Relaxed structures: amorphous Ca70Mg25La5

A learned potential made each cell by melting and quenching, and DFT then relaxed it at 0 K.

A cell of the glass, with its volume free (Ca69La4Mg25), relaxed in r2SCAN:
98
Lattice="15.4536 0 0 0 15.4536 0 0 0 15.4536" pbc="T T T"
Ca 4.532 4.406 0.037
Ca 3.838 11.704 0.483
La 7.665 7.018 0.595
Ca 5.254 15.277 0.675
La 7.645 10.756 0.776
Mg 13.603 4.868 0.897
Ca 8.802 14.463 0.875
Ca 11.576 11.366 1.206
Ca 11.329 2.305 1.463
Ca 7.696 3.182 1.498
Mg 14.316 12.957 1.928
Mg 10.741 5.761 1.955
Ca 13.402 8.019 2.172
Ca 14.615 0.982 2.264
Ca 1.304 4.331 2.339
Ca 2.111 14.191 2.461
Ca 1.997 7.928 2.751
Mg 9.902 8.879 2.789
Mg 4.87 5.857 3.007
Mg 5.617 12.818 3.018
Ca 3.976 1.975 3.307
Mg 15.433 10.587 3.346
Ca 5.753 9.143 3.442
Ca 11.532 14.411 3.469
Mg 2.864 11.135 4.028
Ca 8.146 6.472 4.069
Ca 8.666 11.895 4.069
Ca 13.619 4.321 4.191
Ca 7.37 0.069 4.323
Ca 9.985 3.311 4.643
Ca 12.351 10.857 4.936
Ca 15.233 13.51 5.161
Ca 6.31 3.817 5.32
Ca 11.526 7.024 5.455
Ca 0.964 1.736 5.592
Ca 2.848 5.074 5.71
La 3.975 14.023 5.713
Ca 15.227 7.875 5.762
Mg 3.314 8.531 5.829
Ca 12.694 1.141 5.993
La 5.516 11.418 6.187
Mg 5.877 7.072 6.523
Ca 8.72 9.212 6.714
Mg 4.238 1.764 6.83
Mg 15.114 4.516 7.239
Ca 10.115 13.54 7.163
Mg 8.64 5.408 7.28
Ca 1.54 10.989 7.429
Ca 8.305 1.785 7.604
Mg 6.8 14.17 7.626
Ca 11.761 4.135 8.032
Ca 13.643 13.897 8.376
Ca 1.766 15.083 8.411
Mg 10.736 7.38 8.649
Ca 13.048 10.118 8.628
Mg 14.393 1.878 8.737
Ca 1.904 6.785 8.683
Mg 13.782 6.887 8.738
Mg 2.056 3.128 8.774
Ca 5.329 4.58 8.953
Ca 4.793 9.063 9.032
Mg 11.285 0.859 9.117
Ca 4.411 12.736 9.563
Ca 7.945 11.23 9.764
Ca 5.203 0.888 9.872
Ca 7.784 7.082 10.048
Mg 11.158 12.376 10.311
Ca 8.668 14.881 10.621
Ca 8.941 3.571 10.675
Ca 15.14 4.707 10.945
Ca 0.503 12.475 10.906
Mg 11.799 5.828 11.015
Mg 12.316 2.768 11.192
Ca 0.134 8.61 11.339
Ca 0.485 1.013 11.458
Ca 10.65 9.004 11.577
Ca 3.913 6.857 11.922
Ca 12.771 14.807 11.888
Ca 3.256 3.353 12.047
Ca 3.311 10.571 12.461
Ca 3.319 14.646 12.75
Ca 6.993 9.168 12.943
Mg 6.719 5.362 13.009
Ca 13.23 11.181 13.163
Ca 6.438 13.084 13.174
Ca 6.554 1.862 13.308
Ca 9.885 12.358 13.409
Ca 10.163 1.157 13.562
Ca 13.148 7.211 13.884
Ca 10.189 5.002 14.036
Ca 13.887 2.514 14.128
Ca 1.092 5.911 14.451
Ca 0.188 13.894 14.512
Mg 10.334 8.756 15.005
Ca 2.01 1.71 15.191
Ca 0.494 9.961 15.316
Ca 4.288 8.116 15.394
Mg 12.358 14.561 15.403

A cell of the glass, with its volume free (Ca71La6Mg25), relaxed in r2SCAN:
102
Lattice="15.6976 0 0 0 15.6976 0 0 0 15.6976" pbc="T T T"
Ca 14.396 3.809 0.082
Mg 14.418 13.121 0.169
Mg 8.396 2.949 0.483
Ca 10.768 5.552 0.735
La 1.454 6.63 0.926
Ca 4.296 10.867 1.206
Ca 11.398 1.928 1.254
Ca 4.854 14.496 1.511
Mg 11.906 14.341 1.636
Ca 13.547 10.445 1.919
Ca 8.58 15.307 1.899
Mg 4.422 7.553 2.006
Ca 14.674 0.408 2.282
Mg 5.965 2.199 2.255
Ca 7.471 9.002 2.321
Mg 3.873 4.454 2.642
Ca 1.161 13.121 2.594
Ca 10.036 11.798 2.796
Ca 7.869 5.331 3.077
Ca 14.302 6.95 3.143
Ca 0.475 3.709 3.154
Mg 6.77 12.322 3.251
Ca 1.628 9.591 3.541
Ca 2.801 0.977 3.627
Ca 10.871 7.929 3.688
Ca 12.146 4.037 4.34
Mg 1.934 6.449 4.282
Mg 11.856 0.484 4.397
La 8.904 2.222 4.361
Ca 13.296 13.127 4.434
Mg 4.944 9.516 4.536
Ca 6.238 15.452 4.908
Ca 5.126 6.288 5.063
Mg 5.637 3.022 5.223
Ca 3.953 12.735 5.186
Mg 8.122 8.089 5.607
Mg 2.63 3.703 5.786
Ca 9.508 14.307 5.972
Ca 14.451 9.652 6.088
Ca 14.992 1.378 6.155
Ca 10.758 10.572 6.279
Ca 15.195 5.198 6.355
Ca 7.125 11.135 6.514
Ca 0.627 13.36 6.549
Ca 8.532 4.959 6.95
Mg 2.508 6.454 7.243
Ca 11.925 6.743 7.262
Ca 2.642 9.873 7.408
Ca 3.424 0.713 7.482
La 11.222 2.132 7.639
Mg 7.747 1.665 7.667
Ca 5.68 7.912 8.027
Ca 12.562 13.928 8.015
Ca 4.978 4.133 8.381
Ca 6.543 14.183 8.524
Mg 9.393 12.185 9.111
Ca 15.246 7.463 9.196
Ca 9.064 8.32 9.229
Ca 1.426 3.605 9.272
La 13.411 3.75 9.546
Ca 3.142 13.184 9.51
Ca 12.271 10.178 9.569
Mg 9.619 15.301 9.614
Ca 15.454 15.568 9.636
Ca 15.574 11.281 9.809
Mg 10.474 5.25 9.973
Mg 7.6 4.611 10.293
Ca 2.835 7.217 10.414
Ca 6.291 10.867 10.438
Mg 9.698 2.455 10.657
Mg 12.297 0.891 10.861
Ca 6.614 1.189 10.905
Ca 2.977 0.649 11.645
Ca 6.13 7.194 11.612
Ca 11.77 13.419 11.603
Ca 12.578 7.232 11.719
Mg 7.965 13.594 11.752
Ca 3.005 10.421 12.063
Ca 4.381 4.112 12.212
Ca 9.584 10.542 12.319
Mg 0.17 8.753 12.368
Ca 15.394 2.006 12.529
Ca 0.355 5.484 12.666
Ca 0.39 13.38 12.741
Mg 7.939 3.52 13.14
Ca 11.704 3.607 13.094
Ca 9.269 6.634 13.079
Ca 4.788 13.434 13.284
La 13.414 10.735 13.42
Ca 9.474 0.314 13.648
La 3.169 7.462 14.263
Ca 6.452 9.376 14.288
Ca 13.182 15.627 14.287
Ca 5.785 1.256 14.65
Mg 11.181 12.752 14.966
Ca 13.86 7.477 15.122
Ca 7.849 12.565 15.338
Ca 2.588 3.366 15.436
Ca 0.917 10.406 15.362
Ca 1.649 15.516 15.358
Ca 6.076 5.436 15.504
Ca 10.467 9.298 15.623

A cell of the glass, with its volume free (Ca69La4Mg25), relaxed in r2SCAN:
98
Lattice="15.4482 0 0 0 15.4482 0 0 0 15.4482" pbc="T T T"
Ca 4.652 1.46 0.02
Ca 6.098 7.978 0.068
Ca 14.604 8.862 0.386
Ca 3.082 10.37 0.433
Mg 11.129 0.989 1.341
Ca 6.044 4.385 1.532
Ca 11.29 7.36 1.599
Mg 9.625 3.72 1.828
Mg 14.715 5.803 1.942
Ca 5.797 13.72 1.921
Mg 7.832 1.181 2.044
Ca 1.774 15.394 2.091
Ca 7.975 10.251 2.343
Ca 12.279 10.992 2.294
Ca 9.565 13.642 2.568
Ca 14.058 2.53 2.98
Mg 4.658 7.227 3.042
La 13.496 14.38 3.051
Ca 2.443 4.416 3.155
Ca 0.864 11.71 3.193
Ca 8.126 6.598 3.355
Ca 1.361 8.177 3.399
Ca 4.532 10.381 3.941
Ca 4.945 1.695 4.011
Mg 13.498 8.097 4.092
Ca 11.554 4.91 4.378
Mg 8.125 3.326 4.5
Ca 10.641 1.083 4.74
Mg 7.415 15.196 5.068
Ca 10.385 9.188 5.171
Mg 11.026 12.678 5.207
Ca 4.026 13.776 5.225
Mg 13.826 11.489 5.436
Ca 5.373 5.087 5.547
Ca 1.114 1.524 5.582
Ca 15.309 5.356 5.646
Mg 0.643 13.704 5.708
Mg 6.595 8.484 5.824
Ca 7.647 11.918 5.778
Mg 2.018 11.048 6.324
Ca 3.166 7.774 6.532
Mg 13.518 2.619 6.584
Ca 13.248 14.732 6.785
Ca 8.621 6.075 7.092
Ca 15.157 8.884 7.057
Mg 3.903 0.959 7.339
Ca 12.249 6.818 7.439
Ca 7.039 2.248 7.527
Ca 9.629 14.28 7.863
Ca 2.739 4.068 8.024
Ca 10.636 3.248 8.059
Ca 4.882 10.688 8.237
Ca 11.691 11.068 8.182
Mg 2.588 13.514 8.158
La 8.43 9.68 8.67
Ca 5.972 14.222 8.672
Ca 15.03 12.301 9.024
Ca 5.597 6.846 9.163
Ca 0.934 0.81 9.376
Mg 1.933 10.056 9.416
La 14.485 4.303 9.481
Ca 12.615 0.915 9.894
Mg 10.344 7.022 10.089
Ca 1.825 6.872 10.251
Ca 13.714 8.557 10.445
Ca 4.711 2.1 10.594
Ca 7.964 4.509 10.774
La 7.713 11.761 10.8
Ca 8.727 0.787 10.865
Mg 10.626 9.934 11.224
Ca 3.016 12.755 11.415
Ca 11.001 13.158 11.514
Mg 1.789 3.726 11.624
Ca 11.486 4.258 11.726
Ca 4.378 9.153 11.995
Ca 7.896 8.205 12.099
Ca 14.433 14.105 12.254
Mg 14.496 2.392 12.509
Ca 0.814 9.927 12.688
Ca 5.826 14.763 12.667
Ca 1.919 0.583 13.135
Ca 4.863 5.014 13.089
Ca 15.002 5.893 13.127
Mg 13.063 10.929 13.245
Ca 11.811 7.656 13.35
Ca 11.586 0.95 13.459
Ca 8.112 2.389 14.224
Ca 6.229 11.51 14.3
Ca 8.926 5.775 14.647
Ca 9.908 10.591 14.588
Ca 8.806 14.238 14.608
Mg 3.39 13.601 14.879
Mg 12.141 13.514 15.187
Ca 15.431 12.706 15.312
Mg 14.311 0.589 15.397
Ca 1.024 3.278 15.37
Ca 12.493 4.038 15.41
Ca 2.474 6.783 15.44

A cell of the glass, with its volume free (Ca71La6Mg25), relaxed in r2SCAN:
102
Lattice="15.7136 0 0 0 15.7136 0 0 0 15.7136" pbc="T T T"
Ca 14.646 4 0.267
Mg 12.634 11.096 0.558
Ca 14.516 13.82 0.564
Ca 1.409 0.927 0.694
Ca 12.824 7.558 0.939
La 9.242 9.927 0.87
Ca 6.179 6.66 1.019
Ca 3.015 8.95 1.318
Ca 3.026 4.401 1.404
Mg 13.633 1.122 1.515
Ca 5.042 15.074 1.479
Mg 11.293 13.583 1.683
Ca 7.233 3.192 1.929
Mg 5.259 11.558 1.947
Ca 1.977 12.855 2.21
Ca 10.413 1.048 2.383
Ca 8.211 13.073 2.647
Ca 9.666 6.523 2.84
Ca 15.032 10.166 2.859
Ca 12.537 4.149 3.009
Ca 0.251 6.545 2.964
La 10.942 10.354 3.422
Ca 7.067 9.4 3.648
Mg 13.532 12.964 3.721
Mg 15.425 15.307 3.704
Ca 0.354 2.974 3.833
Ca 3.741 7.03 4.43
Mg 3.307 10.421 4.383
Ca 2.887 0.175 4.628
Ca 7.309 0.524 4.712
Mg 13.109 1.28 4.672
Ca 4.46 3.358 4.901
Ca 12.967 7.259 5.011
Ca 10.9 14.446 5.199
Ca 5.192 12.936 5.313
Ca 9.945 3.292 5.426
Ca 7.181 5.897 5.55
Ca 0.892 12.752 5.669
Ca 0.715 9.013 6.064
Mg 13.422 4.088 6.404
Ca 12.868 10.925 6.415
Ca 8.766 11.867 6.61
Mg 13.953 14.345 6.728
Ca 0.849 5.368 6.777
Ca 9.866 8.174 6.934
Ca 5.811 9.361 6.874
La 0.158 1.372 7.021
Mg 5.132 0.175 7.144
Ca 12.027 1.317 7.759
Mg 3.006 11.047 7.758
Ca 4.287 6.023 8.011
La 2.838 2.578 8.07
Ca 7.064 3.19 8.175
Ca 8.394 15.486 8.432
Ca 13.894 7.237 8.716
Ca 10.745 4.898 8.839
Ca 2.429 14.526 8.768
Mg 1.574 8.516 9.129
Ca 15.277 11.655 9.067
Ca 11.521 13.527 9.091
Mg 7.534 6.587 9.214
Ca 5.749 12.816 9.213
Ca 14.698 3.498 9.756
Ca 8.194 10.035 9.936
Mg 5.238 0.873 10.03
Ca 11.837 10.02 9.997
Ca 4.69 8.831 10.121
Ca 14.686 15.341 10.151
Ca 1.765 5.738 11.117
La 5.306 4.377 11.234
Mg 10.079 7.451 11.184
Ca 2.512 11.602 11.218
Ca 11.346 1.828 11.3
Ca 2.237 1.636 11.416
Mg 9.002 4.699 11.804
Ca 15.228 8.946 11.751
Ca 8.887 13.421 11.908
Ca 7.792 1.593 12.025
Mg 5.891 11.02 12.403
Ca 12.856 5.596 12.515
La 6.769 7.316 12.622
Ca 13.376 12.615 12.604
Ca 5.148 14.491 12.651
Ca 3.291 8.68 13.32
Mg 8.739 10.113 13.276
Ca 1.145 14.295 13.326
Ca 14.621 1.667 13.379
Ca 11.937 9.368 13.574
Mg 1.643 3.689 13.976
Mg 4.087 5.579 14.135
Mg 7.17 4.287 14.31
Ca 4.666 2.103 14.408
Ca 11.727 15.484 14.434
Ca 9.555 6.809 14.686
Mg 10.329 12.456 14.747
Ca 0.544 6.856 14.815
Ca 3.708 12.086 14.847
Ca 0.151 10.641 14.897
Ca 10.65 3.331 15.022
Mg 7.131 12.486 14.999
Mg 6.1 9.61 15.232
Ca 8.191 15.676 15.329

A cell of the glass, with its volume free (Ca69La4Mg25), relaxed in r2SCAN:
98
Lattice="15.4484 0 0 0 15.4484 0 0 0 15.4484" pbc="T T T"
Ca 0.848 0.052 0.058
Mg 4.05 1.287 0.214
Mg 7.115 14.927 0.153
Mg 13.693 2.289 0.517
Ca 1.668 3.778 0.6
La 13.851 6.049 0.575
Ca 10.668 0.51 0.77
Ca 13.187 12.83 0.877
Ca 10.301 7.938 1.044
Ca 6.789 9.111 1.013
Ca 9.445 12.249 1.001
Ca 7.097 2.654 1.219
Ca 4.679 6.046 1.237
Mg 6.039 12.339 1.804
Ca 10.73 4.075 2.039
Ca 3.452 10.041 2.296
Mg 14.337 0.202 2.662
Ca 2.04 13.394 2.75
Mg 11.769 10.315 2.886
La 5.119 0.085 3.012
Ca 15.088 9.386 2.97
Ca 14.237 3.654 3.403
Ca 7.994 6.031 3.417
La 8.016 14.623 3.6
Ca 1.811 1.708 3.707
Ca 1.697 6.2 3.963
Ca 8.375 10.583 3.968
Mg 11.051 13.099 3.972
Ca 12.397 6.988 4.125
Ca 11.642 1.103 4.338
Mg 8.104 2.443 4.339
Ca 4.929 3.868 4.281
Ca 14.422 12.992 4.52
Ca 5.286 8.087 4.741
Ca 5.193 12.422 5.17
Ca 1.738 10.551 5.788
Mg 14.693 0.72 6.038
Ca 10.251 4.314 6.133
Ca 12.585 10.407 6.237
Ca 9.396 8.139 6.292
Ca 2.407 14.58 6.288
Mg 15.096 7.548 6.351
Mg 9.329 0.518 6.486
Ca 5.927 0.865 6.582
Mg 12.078 14.102 6.689
Ca 14.299 4.121 6.862
Ca 9.08 12.591 7.049
Ca 2.657 3.262 7.336
Ca 6.409 5.644 7.592
Ca 3.011 7.66 7.806
Ca 6.09 10.122 7.844
Ca 11.932 1.652 8.208
Ca 15.03 13.164 8.337
Ca 12.311 6.788 8.498
Mg 5.87 13.49 8.593
Mg 2.912 11.888 8.663
Ca 15.247 9.537 9.049
Ca 3.347 15.408 9.647
Ca 8.529 0.206 9.664
Ca 15.232 1.271 9.72
Ca 0.548 5.647 9.69
Ca 8.528 7.946 9.706
Ca 11.43 10.131 9.772
Ca 5.752 2.799 9.983
Ca 9.545 4.211 9.979
Ca 11.809 13.76 10.081
Mg 12.96 4.096 10.501
Mg 3.925 5.714 10.534
Mg 5.284 8.313 10.463
Ca 8.221 11.845 10.674
Mg 2.444 3.12 10.828
Ca 4.743 11.626 11.431
Mg 11.369 1.52 11.481
Mg 6.867 5.679 11.562
Ca 2.172 8.998 11.811
Ca 1.402 13.374 11.844
Ca 13.942 11.218 12.277
Ca 14.284 7.183 12.38
Ca 5.838 15.131 12.352
Ca 10.753 7.135 12.503
Mg 2.593 0.988 12.868
Mg 1.956 5.608 12.922
Ca 15.142 3.16 12.968
Ca 7.368 8.993 12.953
Ca 8.315 2.348 13.078
Ca 9.629 14.285 13.163
Ca 13.481 15.103 13.24
Ca 4.704 3.71 13.476
Mg 4.659 7.132 13.457
Ca 10.574 10.721 13.453
Ca 11.578 3.839 13.846
Mg 6.983 12.127 14.104
Mg 4.267 10.117 14.427
Ca 7.947 5.725 14.732
Ca 3.95 13.473 14.895
Ca 0.955 11.348 15.066
Ca 1.615 7.716 15.41
La 13.369 9.031 15.35

A cell of the glass, with its volume free (Ca71La6Mg25), relaxed in r2SCAN:
102
Lattice="15.6966 0 0 0 15.6966 0 0 0 15.6966" pbc="T T T"
Mg 4.545 14.59 0.211
Ca 11.525 1.054 0.361
Ca 10.668 7.559 0.409
Ca 7.482 1.387 0.453
Ca 0.517 6.38 0.667
Ca 12.943 4.842 0.974
Mg 5.321 4.477 1.113
Mg 2.411 3.489 1.324
Ca 3.95 8.185 1.33
Mg 11.599 13.293 1.279
Ca 8.72 4.768 1.653
Mg 13.749 8.515 1.818
Ca 2.919 12.032 1.754
Mg 4.514 1.427 2.008
Ca 1.639 15.518 2.21
Mg 11.359 10.302 2.413
Mg 8.91 12.096 2.512
Ca 7.925 8.684 2.611
Ca 14.713 11.852 2.616
La 6.503 14.338 2.598
Ca 13.643 15.481 3.184
Mg 2.176 5.732 3.337
Ca 15.423 2.972 3.359
Ca 9.873 15.446 3.493
Ca 1.164 9.027 3.681
Ca 11.337 3.204 3.904
Ca 11.135 7.173 3.975
Ca 5.679 11.131 4.058
Ca 6.851 2.333 4.195
Ca 5.361 6.293 4.238
Mg 11.812 12.779 4.293
Ca 14.597 6.246 4.384
Ca 3.158 2.939 4.911
Mg 2.159 12.153 4.985
Ca 3.982 14.94 4.963
Ca 13.323 9.791 5.388
Ca 9.547 10.648 5.54
Mg 0.719 0.519 5.567
Mg 3.802 9.16 5.792
Ca 8.596 5.497 5.859
Ca 7.735 13.823 6.033
Ca 14.816 13.269 6.123
Ca 13.336 1.314 6.589
Ca 2.258 6.354 6.597
Mg 15.614 3.896 6.657
Ca 9.168 1.8 6.997
Ca 12.036 4.739 7.215
Ca 0.893 10.216 7.327
Ca 6.829 8.594 7.448
Ca 11.234 14.014 7.428
Mg 2.054 14.234 7.645
Ca 4.747 12.182 7.667
Ca 5.556 0.832 7.796
Ca 5.49 4.605 7.847
Ca 14.674 7.189 8.075
Ca 10.65 8.216 8.127
Ca 1.967 1.871 8.449
La 13.061 11 9.047
Mg 9.472 11.408 9.038
Ca 3.599 8.771 9.324
Ca 14.833 14.961 9.488
Ca 8.056 14.432 9.734
Ca 14.41 3.351 9.82
Ca 11.121 1.626 9.921
Ca 8.974 5.065 9.899
Ca 1.878 5.447 10.228
Ca 1.737 12.106 10.334
Mg 7.602 1.952 10.426
La 3.81 15.052 10.67
Ca 12.414 6.509 10.813
Mg 11.522 13.758 10.862
Ca 4.537 2.87 11.083
Ca 5.725 6.455 11.194
Ca 15.677 8.793 11.293
Ca 8.12 9.197 11.278
Ca 5.63 11.771 11.357
La 11.572 10.315 11.697
Mg 1.241 2.364 11.879
Ca 14.454 12.304 12.44
Mg 8.892 12.65 12.42
Mg 0.851 15.205 12.528
Ca 13.368 0.673 12.678
La 9.513 0.385 12.946
Mg 9.855 7.004 12.948
Ca 15.113 4.948 13.054
La 6.488 15.135 13.113
Ca 3.566 9.025 13.194
Ca 7.333 3.813 13.447
Ca 11.232 3.912 13.381
Ca 2.792 12.879 13.782
Ca 3.308 5.227 14.017
Mg 11.568 13.476 13.963
Ca 13.319 7.937 14.08
Ca 3.407 1.434 14.353
Ca 6.904 7.402 14.794
Ca 9.644 10.681 14.978
Ca 15.495 2.148 15.341
Ca 0.523 10.023 15.273
Mg 12.935 10.977 15.362
Ca 6.127 11.502 15.517
Ca 14.822 14.092 15.456
Mg 8.808 14.014 15.634
